Relaxed crystal structures

Hf6MnRu5 (Immm), relaxed in r2SCAN:
{"group": "Immm", "cell": {"a": 4.55, "b": 6.44, "c": 13.643}, "sites": [["Hf", "4g", 0, 0.2455, 0], ["Hf", "8l", 0, 0.2523, 0.3353], ["Mn", "2b", 0, 0.5, 0.5], ["Ru", "2c", 0.5, 0.5, 0], ["Ru", "4i", 0, 0, 0.1671], ["Ru", "4j", 0.5, 0, 0.3332]]}

Hf5MnSb3 (P63/mcm), relaxed in r2SCAN:
{"group": "P6_3/mcm", "cell": {"a": 8.585, "c": 5.722}, "sites": [["Hf", "4d", "1/3", "2/3", 0], ["Hf", "6g", 0.266, 0, 0.25], ["Sb", "6g", 0.6154, 0, 0.25], ["Mn", "2b", 0, 0, 0]]}

Hf6MnOs5 (Immm), relaxed in r2SCAN:
{"group": "Immm", "cell": {"a": 4.569, "b": 6.458, "c": 13.699}, "sites": [["Hf", "4g", 0, 0.2454, 0], ["Hf", "8l", 0, 0.2523, 0.3352], ["Mn", "2b", 0, 0.5, 0.5], ["Os", "2c", 0.5, 0.5, 0], ["Os", "4i", 0, 0, 0.167], ["Os", "4j", 0.5, 0, 0.3334]]}

Hf4MnOs2Ir (P4/mmm), relaxed in r2SCAN:
{"group": "P4/mmm", "cell": {"a": 4.558, "c": 6.46}, "sites": [["Hf", "4i", 0, 0.5, 0.2436], ["Mn", "1a", 0, 0, 0], ["Ir", "1d", 0.5, 0.5, 0.5], ["Os", "1b", 0, 0, 0.5], ["Os", "1c", 0.5, 0.5, 0]]}

Hf2MnOs (Fm-3m), relaxed in r2SCAN:
{"group": "Fm-3m", "cell": {"a": 6.483}, "sites": [["Hf", "8c", 0.25, 0.25, 0.25], ["Mn", "4a", 0, 0, 0], ["Os", "4b", 0.5, 0.5, 0.5]]}

Hf11Mn2Os8Ir3 (P-3m1), relaxed in r2SCAN:
{"group": "P-3m1", "cell": {"a": 9.121, "c": 5.598}, "sites": [["Mn", "1a", 0, 0, 0], ["Mn", "1b", 0, 0, 0.5], ["Ir", "3e", 0.5, 0, 0], ["Hf", "3f", 0.5, 0, 0.5], ["Os", "6i", 0.1685, 0.8315, 0.3309], ["Hf", "6i", 0.1601, 0.8399, 0.8268], ["Os", "2d", "1/3", "2/3", 0.669], ["Hf", "2d", "1/3", "2/3", 0.1631]]}

HfMnGe (Pnma), relaxed in r2SCAN:
{"group": "Pnma", "cell": {"a": 6.55, "b": 3.871, "c": 7.801}, "sites": [["Hf", "4c", 0.0272, 0.25, 0.6749], ["Mn", "4c", 0.1453, 0.25, 0.06], ["Ge", "4c", 0.2673, 0.25, 0.3698]]}

Hf2MnIr (Amm2), relaxed in r2SCAN:
{"group": "Amm2", "cell": {"a": 4.412, "b": 3.165, "c": 10.256}, "sites": [["Hf", "2a", 0, 0, 0.36], ["Ir", "2a", 0, 0, 0.09], ["Hf", "2b", 0.5, 0, 0.6576], ["Mn", "2b", 0.5, 0, 0.9298]]}

Hf2MnIr (P4/mmm), relaxed in r2SCAN:
{"group": "P4/mmm", "cell": {"a": 4.506, "c": 3.251}, "sites": [["Hf", "2e", 0, 0.5, 0.5], ["Mn", "1a", 0, 0, 0], ["Ir", "1c", 0.5, 0.5, 0]]}

Hf4ReMnIr2 (R-3m), relaxed in r2SCAN:
{"group": "R-3m", "cell": {"a": 4.572, "c": 22.394}, "sites": [["Mn", "3a", 0, 0, 0], ["Re", "3b", 0, 0, 0.5], ["Hf", "6c", 0, 0, 0.1238], ["Hf", "6c", 0, 0, 0.3739], ["Ir", "6c", 0, 0, 0.2508]]}
